Relaxed structures: Fd-3m C(111) on Fm-3m BaF2(111)

3 cells of C(111) on 1 of BaF2(111), with [11-2] along [10-1]; the film is strained by −0.1% and −0.1% in the plane and +0.2% along its normal. The learned potential PET-MAD placed the film on the substrate, for up to three pairs of terminations. DFT then relaxed up to 6 Å on each side of the interface, with the rest of the substrate held and the rest of the film rigid, and the same atoms of each slab alone.

The interface (Ba6C42F12H3), relaxed in r2SCAN+rVV10:
63
Lattice="4.3524 0 0 -2.1762 3.7693 0 0 0 50.4" pbc="T T F"
F 2.177 3.768 7.518
Ba 2.173 1.251 8.343
F -0.001 2.509 9.25
F 2.177 1.258 10.987
Ba -0.005 2.512 11.896
F 0 0 12.797
F 0 2.513 14.574
Ba 0 0 15.463
F 2.176 1.256 16.351
F 0 0 18.128
Ba 2.176 1.256 19.016
F 0 2.513 19.905
F 2.176 1.256 21.682
Ba -0.001 2.515 22.576
F -0.001 0.004 23.482
F -0.007 2.527 25.264
Ba -0.008 0.017 26.215
F 2.174 1.278 27.41
C 0.003 0.026 28.932
C 2.178 1.282 28.931
C 0.002 2.54 28.899
C 1.445 0.008 29.338
C -0.703 1.285 29.332
C 1.44 2.556 29.332
C 1.457 0.029 30.943
C -0.724 1.287 30.942
C 1.453 2.539 30.942
C 2.906 0.026 31.437
C 0.726 1.284 31.437
C -1.447 2.543 31.438
C 2.905 0.029 32.988
C 0.729 1.286 32.988
C -1.448 2.542 32.988
C 0.003 0.029 33.502
C 2.179 1.286 33.502
C 0.003 2.542 33.502
C 0.003 0.029 35.046
C 2.179 1.286 35.046
C 0.003 2.542 35.046
C 1.454 0.029 35.56
C -0.722 1.286 35.56
C 1.454 2.542 35.56
C 1.454 0.029 37.104
C -0.722 1.286 37.104
C 1.454 2.542 37.104
C 2.905 0.029 37.618
C 0.729 1.286 37.618
C -1.448 2.542 37.618
C 2.905 0.029 39.155
C 0.729 1.285 39.155
C -1.447 2.542 39.155
C 0.004 0.029 39.668
C 2.18 1.285 39.668
C 0.004 2.542 39.668
C 0.004 0.029 41.21
C 2.18 1.285 41.21
C 0.004 2.541 41.21
C 1.455 0.029 41.694
C -0.721 1.285 41.694
C 1.455 2.541 41.694
H 1.456 0.029 42.794
H -0.72 1.285 42.794
H 1.456 2.542 42.794
